Relaxed surfaces of GaAs2AlSi2 (P63mc)

Miller indices refer to the conventional cell with roughly a = 3.9 Å, c = 19.5 Å. A slab's termination, or an adsorbate's site, needn't be the most stable one. Unless it was free, the lattice is the bulk crystal's, which may come from another functional.

A (10-10) slab (6 Al, 12 As, 6 Ga and 12 Si atoms), relaxed in r2SCAN+rVV10:
36
Lattice="3.9407 0 0 0 19.4804 0 0 0 24.1782" pbc="T T F"
As 0 2.556 6.751
Ga 0 0.341 7.487
Si 1.97 16.151 8.005
Al 1.97 3.119 8.098
As 1.97 18.573 8.135
Si 1.97 5.526 8.686
As 0 8.969 8.87
Si 0 6.654 9.269
Si 0 15.658 9.26
Al 0 13.281 9.664
Ga 1.97 9.542 10.175
As 1.97 12.053 10.274
As 1.97 2.328 10.445
Ga 1.97 19.371 10.482
Si 0 5.698 11.507
Al 0 3.224 11.551
Si 0 16.208 11.569
As 0 18.573 11.65
As 1.97 8.833 12.528
Si 1.97 6.468 12.609
Al 1.97 12.964 12.627
Si 1.97 15.438 12.671
Ga 0 9.631 13.697
As 0 12.068 13.733
As 0 2.313 13.904
Ga 0 19.282 14.004
Al 1.97 3.541 14.515
Si 1.97 5.917 14.918
Si 1.97 16.395 14.91
As 1.97 18.709 15.308
Si 0 15.266 15.492
As 0 8.832 16.044
Al 0 12.859 16.08
Si 0 6.411 16.173
Ga 1.97 10.081 16.691
As 1.97 12.296 17.427

A (10-10) slab (12 Al, 24 As, 12 Ga and 24 Si atoms), relaxed in r2SCAN+rVV10:
72
Lattice="7.8814 0 0 0 19.4804 0 0 0 23.0406" pbc="T T F"
As 3.992 8.772 6.676
As 7.844 8.771 6.674
Si 4.668 15.575 6.96
Si 7.169 15.574 6.96
Al 4.001 13.338 7.531
Al 7.837 13.338 7.53
Si 4.732 6.852 7.668
Si 7.104 6.851 7.667
As 1.978 2.534 7.781
As 5.919 2.487 7.775
Ga 1.977 9.437 7.941
As 1.978 12.018 7.942
Ga 5.918 9.57 8.012
As 5.919 11.974 8.042
Ga 1.976 0.315 8.503
Ga 5.917 0.283 8.523
Al 3.963 3.109 9.112
Al 7.875 3.109 9.112
Si 3.991 16.118 9.129
Si 7.846 16.117 9.129
As 0.019 18.553 9.198
As 3.934 18.553 9.198
Si 0.028 5.586 9.406
Si 3.928 5.586 9.407
Si 1.978 15.421 10.228
As 1.977 8.812 10.32
Al 1.978 12.93 10.292
Al 5.919 12.945 10.34
Si 5.918 15.436 10.304
Si 5.919 6.446 10.433
As 5.918 8.829 10.366
Si 1.978 6.444 10.485
As 0.018 2.382 11.483
As 3.939 2.381 11.483
Ga 0.017 9.688 11.481
Ga 3.937 9.687 11.481
As 0.018 12.122 11.514
As 3.939 12.121 11.514
Ga 0.017 19.428 11.516
Ga 3.937 19.427 11.517
Si 1.978 16.184 12.512
Si 5.919 16.186 12.564
As 5.918 18.569 12.631
Al 1.978 3.19 12.706
Al 5.919 3.205 12.658
Si 5.918 5.696 12.694
As 1.977 18.552 12.677
Si 1.978 5.681 12.77
Si 0.028 15.326 13.591
Si 3.928 15.326 13.591
As 0.019 8.813 13.799
As 3.934 8.813 13.799
Si 3.991 6.378 13.868
Si 7.846 6.377 13.868
Al 3.963 12.849 13.885
Al 7.875 12.849 13.886
Ga 5.917 10.023 14.475
Ga 1.976 10.055 14.494
As 5.919 2.234 14.955
Ga 5.918 19.31 14.986
As 1.978 2.278 15.055
Ga 1.977 19.177 15.057
As 5.919 12.227 15.223
As 1.978 12.274 15.216
Si 4.732 16.592 15.329
Si 7.104 16.591 15.331
Al 4.001 3.598 15.467
Al 7.837 3.597 15.467
Si 4.668 5.835 16.038
Si 7.169 5.834 16.037
As 3.992 18.512 16.321
As 7.844 18.511 16.323

A (10-11) slab (16 Al, 32 As, 16 Ga and 32 Si atoms), relaxed in r2SCAN+rVV10 with the first 40 atoms held:
96
Lattice="7.8814 0 0 1.9703 19.7771 0 0 0 26.1405" pbc="T T F"
As 1.97 7.761 10.744
As 5.911 7.761 10.744
As 3.941 1.208 10.751
As 7.881 1.208 10.751
Si 3.941 15.206 10.894
Si 7.881 15.206 10.894
As 3.941 17.551 11.304
As 7.881 17.551 11.304
Al 1.97 11.851 11.461
Al 5.911 11.851 11.461
Si 1.97 14.285 11.887
Si 5.911 14.285 11.887
Al 1.97 1.865 12.021
Al 5.911 1.865 12.021
Ga 3.941 8.407 12.012
Ga 7.881 8.407 12.012
Si 1.97 4.298 12.447
Si 5.911 4.298 12.447
As 3.941 10.802 12.432
As 7.881 10.802 12.432
Si 3.941 4.827 13.695
Si 7.881 4.827 13.695
Ga 3.941 18.001 13.693
Ga 7.881 18.001 13.693
As 1.97 0.619 14.113
As 5.911 0.619 14.113
As 3.941 7.172 14.106
As 7.881 7.172 14.106
Si 1.97 14.617 14.255
Si 5.911 14.617 14.255
As 1.97 16.962 14.666
As 5.911 16.962 14.666
Al 3.941 11.262 14.822
Al 7.881 11.262 14.822
Si 3.941 13.696 15.249
Si 7.881 13.696 15.249
Al 3.941 1.276 15.383
Al 7.881 1.276 15.383
Ga 1.97 7.818 15.374
Ga 5.911 7.818 15.374
As 1.972 1.982 7.133
As 5.911 1.963 7.107
As 3.982 8.411 7.085
As 7.851 8.407 7.086
Si 1.972 15.74 7.386
Si 5.91 15.711 7.356
Ga 7.875 19.437 7.452
Ga 3.947 19.45 7.457
Si 4.757 6.324 7.66
Si 7.078 6.315 7.656
As 1.973 18.108 7.882
As 5.909 18.088 7.881
Al 3.957 2.344 8.538
Al 7.867 2.343 8.538
Ga 1.974 8.713 8.485
Si 3.938 15.034 8.526
Si 7.885 15.037 8.525
Ga 5.918 8.916 8.55
Al 3.899 12.621 8.585
Al 7.925 12.622 8.584
As 1.971 11.227 8.979
As 5.913 11.368 9.004
Si 3.947 4.771 9.174
Si 7.873 4.767 9.188
Ga 1.971 18.588 10.318
Ga 5.911 18.588 10.315
Si 1.976 5.419 10.359
Si 5.905 5.401 10.39
Si 7.906 3.742 15.743
As 1.97 10.208 15.807
As 5.911 10.208 15.809
Si 3.931 3.722 15.852
Si 5.975 4.266 17.005
Si 1.908 4.199 17.092
Ga 1.973 17.152 17.112
Ga 5.896 17.273 17.135
As 1.957 19.588 17.422
As 1.977 6.588 17.513
As 5.922 6.615 17.537
As 3.854 0.025 17.567
Si 3.947 14.23 17.597
Si 7.865 14.242 17.599
Si 5.909 13.031 18.043
Si 1.962 13.057 18.04
Al 5.95 0.956 18.279
Al 1.793 1.138 18.287
Al 1.969 10.589 18.253
Al 5.913 10.569 18.259
As 3.944 16.449 18.347
As 7.868 16.469 18.335
Ga 3.932 7.707 18.394
Ga 7.907 7.712 18.401
Si 6.889 3.091 18.804
Si 1.329 3.306 19.211
As 3.937 9.764 19.483
As 7.886 9.767 19.489

A (11-20) slab (12 Al, 24 As, 12 Ga and 24 Si atoms), relaxed in r2SCAN+rVV10:
72
Lattice="6.8255 0 0 0 19.4804 0 0 0 23.7917" pbc="T T F"
As 6.769 2.385 6.703
As 4.344 8.812 6.69
As 0.057 12.125 6.703
As 2.481 18.552 6.69
Si 2.126 5.891 6.871
Si 4.699 15.631 6.871
Ga 0.436 0.154 7.392
Al 1.959 3.511 7.398
Ga 6.389 9.894 7.392
Al 4.866 13.251 7.398
Si 4.197 6.649 7.555
Si 2.629 16.389 7.555
Al 5.748 3.182 8.81
Ga 3.39 9.651 8.824
Al 1.077 12.922 8.81
Ga 3.436 19.391 8.824
As 3.448 2.353 8.906
Si 1.147 6.484 8.942
As 3.377 12.093 8.906
Si 5.678 16.224 8.942
Si 5.738 5.664 8.984
As 1.089 8.855 8.969
Si 1.088 15.404 8.984
As 5.737 18.596 8.969
As 0.016 2.393 10.88
Al 2.309 3.247 10.917
Si 2.263 5.726 10.9
Si 4.533 6.443 10.92
As 4.514 8.828 10.851
As 6.809 12.134 10.88
Al 4.516 12.987 10.917
Si 4.563 15.466 10.9
Si 2.292 16.183 10.92
As 2.312 18.568 10.851
Ga 6.793 9.697 10.97
Ga 0.033 19.437 10.97
Ga 3.38 9.697 12.822
Ga 3.446 19.437 12.822
As 3.429 2.393 12.912
Al 5.722 3.247 12.875
Si 5.676 5.726 12.892
Si 1.121 6.443 12.871
As 1.101 8.828 12.94
As 3.396 12.134 12.912
Al 1.104 12.987 12.875
Si 1.15 15.466 12.892
Si 5.705 16.183 12.871
As 5.725 18.568 12.94
Si 2.325 5.664 14.808
Si 4.56 6.484 14.85
As 4.501 8.855 14.823
Si 4.501 15.404 14.808
Si 2.266 16.224 14.85
As 2.324 18.596 14.823
As 0.035 2.353 14.886
As 6.79 12.093 14.886
Al 2.335 3.182 14.982
Ga 6.802 9.651 14.968
Al 4.49 12.922 14.982
Ga 0.023 19.391 14.968
Si 0.784 6.649 16.237
Si 6.041 16.389 16.237
Ga 3.849 0.154 16.4
Al 5.372 3.511 16.394
Ga 2.976 9.894 16.4
Al 1.454 13.251 16.394
Si 5.539 5.891 16.921
Si 1.286 15.631 16.921
As 3.356 2.385 17.089
As 0.932 8.812 17.102
As 3.47 12.125 17.089
As 5.894 18.552 17.102

A (21-30) slab (16 Al, 32 As, 16 Ga and 32 Si atoms), relaxed in r2SCAN+rVV10:
96
Lattice="10.4261 0 0 0 19.4804 0 0 0 24.2592" pbc="T T F"
As 10.416 2.392 6.746
As 2.476 18.573 7.244
Si 2.131 5.847 7.331
Ga 0.329 0.176 7.533
As 4.319 8.808 7.542
Al 1.849 3.484 7.812
Si 4.601 15.649 7.813
As 6.626 2.494 7.951
As 6.817 12.132 8.036
Si 2.438 16.418 8.125
Si 4.036 6.643 8.34
Al 4.72 13.271 8.32
Si 8.767 16.104 8.497
Al 8.921 3.097 8.588
Ga 6.178 9.9 8.601
Ga 6.898 0.279 8.658
As 8.952 18.512 8.682
As 0.555 8.944 8.762
Si 0.77 6.613 9.105
Si 9.111 5.524 9.158
Si 0.553 15.575 9.179
Ga 2.81 9.542 9.403
As 2.966 12.034 9.453
Ga 3.018 19.386 9.53
As 3.05 2.341 9.557
Al 0.893 13.21 9.569
Al 5.327 3.179 9.909
Si 5.259 5.647 10.022
Si 5.282 16.205 9.996
As 5.268 18.59 10.025
Al 7.396 12.993 10.289
Si 7.433 6.496 10.445
As 7.486 8.863 10.363
Si 7.505 15.465 10.404
Ga 9.794 9.65 10.725
As 9.695 2.361 10.843
As 9.625 12.093 10.823
Ga 9.68 19.383 10.882
Si 1.459 5.721 11.232
Al 1.52 3.241 11.263
Si 1.504 16.22 11.299
As 1.522 18.59 11.304
As 3.688 8.823 11.599
Si 3.704 6.442 11.69
Al 3.705 12.968 11.677
Si 3.73 15.462 11.664
Ga 5.93 9.695 12.061
As 5.956 12.133 12.1
As 5.96 2.393 12.159
Ga 5.986 19.436 12.198
Al 8.211 3.228 12.583
Si 8.185 5.721 12.595
Si 8.212 16.183 12.569
As 8.228 18.563 12.66
Si 10.412 6.479 12.961
As 10.394 8.85 12.955
Al 10.396 12.981 12.997
Si 0.03 15.461 13.027
As 2.291 2.353 13.436
Ga 2.235 9.642 13.377
As 2.221 12.101 13.416
Ga 2.121 19.391 13.534
Si 4.482 16.236 13.814
Si 4.411 5.725 13.856
As 4.43 18.603 13.896
Al 4.52 3.252 13.97
As 6.647 8.85 14.234
Si 6.657 15.387 14.237
Si 6.633 6.465 14.263
Al 6.588 12.919 14.35
Al 0.597 3.47 14.69
Ga 8.897 9.646 14.729
As 8.866 12.081 14.702
As 8.949 2.294 14.806
Ga 9.106 19.282 14.857
Si 0.936 5.834 15.08
Si 2.804 15.264 15.101
Si 0.72 16.353 15.154
As 0.934 18.684 15.497
As 2.964 8.772 15.577
Ga 5.018 10.019 15.601
Ga 5.738 0.16 15.658
Al 2.994 12.837 15.671
Si 3.149 6.363 15.762
Al 7.195 3.531 15.939
Si 7.88 16.383 15.919
Si 9.478 6.678 16.134
As 5.098 2.392 16.223
As 5.29 12.234 16.308
Si 7.314 5.909 16.446
Al 10.067 13.224 16.447
Ga 1.16 9.917 16.727
As 7.597 18.548 16.717
Si 9.784 15.587 16.928
As 9.44 8.833 17.015
As 1.499 12.132 17.513

A (11-21) slab (12 Al, 24 As, 12 Ga and 24 Si atoms), relaxed in r2SCAN+rVV10 with the first 28 atoms held:
72
Lattice="6.8255 0 0 3.4127 19.5798 0 0 0 25.4625" pbc="T T F"
Si 5.688 5.135 10.577
Si 1.138 5.867 10.651
As 7.963 8.235 10.891
Ga 3.413 9.086 10.977
As 3.413 11.505 11.221
Al 7.963 12.367 11.309
Si 7.963 14.825 11.557
Si 5.688 15.558 11.631
As 5.688 17.926 11.871
Ga 3.413 18.777 11.957
As 6.825 1.616 12.202
Al 2.275 2.478 12.289
Si 2.275 4.936 12.537
Si 4.55 5.669 12.611
As 4.55 8.037 12.851
Ga 6.825 8.888 12.937
As 6.825 11.307 13.182
Al 4.55 12.169 13.269
Si 4.55 14.627 13.518
Si 9.101 15.359 13.592
As 9.101 17.728 13.831
Ga 6.825 18.579 13.917
As 3.413 1.418 14.162
Al 5.688 2.28 14.249
Si 5.688 4.738 14.498
Si 1.138 5.47 14.572
As 7.963 7.839 14.811
Ga 3.413 8.69 14.897
As 3.375 11.725 7.049
As 8.108 7.634 7.119
Ga 2.923 9.4 7.512
Si 8.086 15.345 7.561
As 5.875 18.313 7.703
Al 8.246 12.909 7.842
As 6.676 2.052 7.994
Si 6.016 16.05 8.316
Si 2.149 5.714 8.503
Ga 3.822 19.336 8.459
Al 1.874 3.184 8.591
As 4.651 8.444 8.911
Ga 7.001 9.09 8.868
Si 4.359 6.173 9.021
As 6.803 11.551 9.196
Al 4.482 12.413 9.198
Si 4.475 14.916 9.617
Si 9.064 15.773 9.67
As 9.088 18.16 9.9
Ga 6.773 19.018 9.906
As 3.371 1.933 10.116
Al 5.729 2.664 10.223
As 3.391 11.097 15.141
Al 7.893 11.825 15.38
Si 7.896 14.332 15.425
Si 5.676 15.162 15.555
As 5.726 17.525 15.809
Ga 3.421 18.299 15.939
As 6.907 1.15 16.099
Al 2.33 2.111 16.318
Si 4.406 5.52 16.399
Si 2.215 4.615 16.485
Ga 6.659 8.335 16.845
Al 4.965 11.901 16.804
Si 9.462 15.148 16.927
As 4.295 7.786 16.975
As 6.99 10.747 17.422
Ga 7.293 18.431 17.437
Si 4.697 14.271 17.501
Al 5.449 2.134 17.713
Si 5.919 4.524 17.834
Si 7.611 6.039 17.751
As 9.333 17.246 17.985
As 3.397 1.048 18.309

A (11-22) slab (12 Al, 24 As, 12 Ga and 24 Si atoms), relaxed in r2SCAN+rVV10 with the first 28 atoms held:
72
Lattice="6.8255 0 0 0 19.875 0 0 0 25.0375" pbc="T T F"
Al 2.275 2.441 10.343
Al 1.138 12.379 10.343
Si 2.275 4.863 10.832
Si 1.138 14.8 10.832
Si 4.55 5.584 10.978
Si 5.688 15.522 10.978
As 4.55 7.918 11.45
As 5.688 17.855 11.45
Ga 0 8.756 11.62
Ga 3.413 18.693 11.62
As 3.413 1.202 12.102
As 0 11.139 12.102
Al 5.688 2.051 12.274
Al 4.55 11.988 12.274
Si 5.688 4.472 12.764
Si 4.55 14.41 12.764
Si 1.138 5.194 12.91
Si 2.275 15.131 12.91
As 1.138 7.527 13.382
As 2.275 17.464 13.382
Ga 3.413 8.365 13.551
Ga 0 18.303 13.551
As 0 0.811 14.033
As 3.413 10.748 14.033
Al 2.275 1.66 14.205
Al 1.138 11.598 14.205
Si 2.275 4.082 14.695
Si 1.138 14.019 14.695
Si 2.452 5.144 7.201
Si 0.961 15.081 7.201
As 4.35 8.764 7.314
As 5.888 18.701 7.314
Si 4.226 6.464 7.766
Si 6.013 16.401 7.766
As 3.224 2.111 8.019
As 0.189 12.049 8.019
Ga 6.427 9.679 8.189
Ga 3.811 19.617 8.189
Al 5.329 2.916 8.777
Al 4.909 12.853 8.777
Si 5.803 5.292 8.953
Si 1.247 5.98 9.048
Si 4.435 15.229 8.953
Si 2.166 15.917 9.048
As 1.157 8.321 9.489
As 2.256 18.259 9.489
Ga 3.461 9.126 9.604
Ga 6.777 19.064 9.604
As 6.816 1.585 10.123
As 3.422 11.522 10.123
Si 4.522 4.887 14.81
Si 5.716 14.825 14.81
As 4.585 7.215 15.397
As 5.654 17.153 15.397
Ga 0.155 7.856 15.674
Ga 3.258 17.794 15.674
As 3.305 0.426 16.075
As 0.107 10.364 16.075
Al 5.612 1.209 16.182
Al 4.626 11.146 16.182
Si 5.792 3.641 16.312
Si 4.446 13.578 16.312
Si 1.163 4.246 16.742
Si 2.25 14.183 16.742
Ga 2.986 7.948 17.146
Ga 0.427 17.885 17.146
Al 1.633 1.722 17.354
Al 1.78 11.659 17.354
As 1.055 6.564 17.628
As 2.358 16.501 17.628
As 6.734 0.183 18.115
As 3.504 10.121 18.115

A (0001) slab (6 Al, 12 As, 6 Ga and 12 Si atoms), relaxed in r2SCAN+rVV10 with the first 18 atoms held:
36
Lattice="3.9407 0 0 1.9703 10.2382 0 0 0 34.2758" pbc="T T F"
Si 3.941 2.275 13.594
Si 1.97 5.688 13.594
Si 3.941 9.101 13.594
Si 1.97 1.138 14.33
Si 3.941 4.55 14.33
Si 1.97 7.963 14.33
As 1.97 1.138 16.71
As 3.941 4.55 16.71
As 1.97 7.963 16.71
Ga 0 0 17.566
Ga 1.97 3.413 17.566
Ga 3.941 6.825 17.566
As 0 0 19.997
As 1.97 3.413 19.997
As 3.941 6.825 19.997
Al 1.97 1.138 20.863
Al 3.941 4.55 20.863
Al 1.97 7.963 20.863
As 3.941 7.262 7.944
Ga 1.97 8.641 8.463
As 1.97 3.386 9.975
As 3.941 0.026 10.26
As 3.941 6.853 10.387
Al 3.941 2.444 11.041
Al 1.97 5.503 11.079
Al 3.941 9.17 11.187
Si 1.97 7.99 23.276
Si 1.97 1.162 23.42
Si 3.941 4.557 23.355
Si 1.97 5.724 24.065
Si 3.941 9.076 24.073
Si 3.941 2.307 24.183
Ga 3.941 7.602 26.004
As 1.97 6.199 26.514
As 3.941 2.377 26.609
Ga 1.97 3.763 26.582
